Relaxed surfaces of SrTiO3 (Pm-3m)

Miller indices refer to the conventional cell with roughly a = 3.9 Å. A slab's termination, or an adsorbate's site, needn't be the most stable one. Unless it was free, the lattice is the bulk crystal's, which may come from another functional.

A (100) slab with SrO beyond the crystal's formula (10 O, 4 Sr and 3 Ti atoms), relaxed in r2SCAN+rVV10:
17
Lattice="3.897 0 0 0 3.897 0 0 0 27.0909" pbc="T T F"
O 1.948 1.948 7.679
Sr 0 0 7.888
O 1.948 0 9.633
O 0 1.948 9.633
Ti 1.948 1.948 9.589
Sr 0 0 11.633
O 1.948 1.948 11.594
O 1.948 0 13.545
O 0 1.948 13.545
Ti 1.948 1.948 13.545
Sr 0 0 15.458
O 1.948 1.948 15.497
O 1.948 0 17.458
O 0 1.948 17.458
Ti 1.948 1.948 17.502
Sr 0 0 19.203
O 1.948 1.948 19.412

A (100) slab (18 O, 6 Sr and 6 Ti atoms), relaxed in r2SCAN+rVV10:
30
Lattice="3.897 0 0 0 7.794 0 0 0 27.0909" pbc="T T F"
O 0 2.411 7.571
Ti 1.948 1.94 7.8
O 1.948 0.246 7.901
Sr 0 7.609 9.534
O 1.948 2.33 9.56
O 1.948 5.628 9.683
Sr 0 3.885 9.783
O 1.948 0.025 11.327
O 0 1.955 11.511
Ti 1.948 5.815 11.485
O 0 5.872 11.641
Ti 1.948 1.898 11.654
O 1.948 3.902 11.795
Sr 0 0 13.545
O 1.948 1.734 13.485
Sr 0 3.897 13.545
O 1.948 6.06 13.606
O 1.948 3.892 15.296
Ti 1.948 5.896 15.437
O 0 1.922 15.45
Ti 1.948 1.979 15.606
O 0 5.839 15.58
O 1.948 7.769 15.764
Sr 0 3.909 17.308
O 1.948 2.166 17.408
O 1.948 5.464 17.531
Sr 0 0.185 17.557
O 1.948 7.548 19.19
Ti 1.948 5.854 19.291
O 0 5.383 19.52

A (100) slab (18 O, 6 Sr and 6 Ti atoms), relaxed in r2SCAN+rVV10:
30
Lattice="3.897 0 0 0 7.794 0 0 0 27.0909" pbc="T T F"
O 1.948 1.732 7.667
Sr 0 0.248 7.924
Ti 1.948 2.11 9.403
O 0 5.896 9.392
O 1.948 7.711 9.503
O 0 1.889 9.706
O 1.948 3.938 9.696
Ti 1.948 5.843 9.774
Sr 0 3.837 11.549
O 1.948 5.888 11.55
Sr 0 0.066 11.583
O 1.948 1.918 11.61
Ti 1.948 1.948 13.438
O 1.948 0 13.545
O 1.948 3.897 13.545
O 0 5.841 13.503
O 0 1.953 13.588
Ti 1.948 5.846 13.653
O 1.948 1.906 15.541
Sr 0 3.957 15.542
O 1.948 5.876 15.481
Sr 0 7.728 15.508
Ti 1.948 1.951 17.317
O 1.948 3.856 17.395
O 0 5.905 17.385
O 1.948 0.083 17.588
O 0 1.898 17.699
Ti 1.948 5.684 17.688
Sr 0 7.546 19.167
O 1.948 6.062 19.424

A (100) slab with TiO2 beyond the crystal's formula (11 O, 3 Sr and 4 Ti atoms), relaxed in r2SCAN+rVV10:
18
Lattice="3.897 0 0 0 3.897 0 0 0 27.0909" pbc="T T F"
O 1.948 0 7.725
O 0 1.948 7.725
Ti 1.948 1.948 7.807
Sr 0 0 9.529
O 1.948 1.948 9.644
O 1.948 0 11.603
O 0 1.948 11.603
Ti 1.948 1.948 11.616
Sr 0 0 13.545
O 1.948 1.948 13.545
O 1.948 0 15.488
O 0 1.948 15.488
Ti 1.948 1.948 15.475
O 1.948 1.948 17.447
Sr 0 0 17.562
Ti 1.948 1.948 19.284
O 1.948 0 19.366
O 0 1.948 19.366

A (100) slab with Sr2 beyond the crystal's formula (18 O, 8 Sr and 6 Ti atoms, net moment 3 μB), relaxed in r2SCAN+rVV10:
32
Lattice="3.897 0 0 0 7.794 0 0 0 27.0909" pbc="T T F"
O 1.948 5.845 7.635
Sr 0 4.056 7.827
Sr 0 7.635 7.827
O 0 1.948 9.324
O 1.948 0.03 9.518
O 1.948 3.867 9.518
O 0 5.845 9.631
Ti 1.948 5.845 9.586
Ti 1.948 1.948 9.696
O 1.948 1.948 11.522
O 1.948 5.845 11.566
Sr 0 3.948 11.65
Sr 0 7.743 11.65
O 1.948 0 13.545
O 0 1.948 13.519
O 1.948 3.897 13.545
Ti 1.948 5.845 13.518
Ti 1.948 1.948 13.573
O 0 5.845 13.572
Sr 0 0.051 15.441
Sr 0 3.846 15.441
O 1.948 1.948 15.525
O 1.948 5.845 15.569
Ti 1.948 5.845 17.395
O 0 1.948 17.46
Ti 1.948 1.948 17.505
O 1.948 3.927 17.573
O 1.948 7.764 17.573
O 0 5.845 17.767
Sr 0 0.159 19.264
Sr 0 3.738 19.264
O 1.948 1.948 19.456
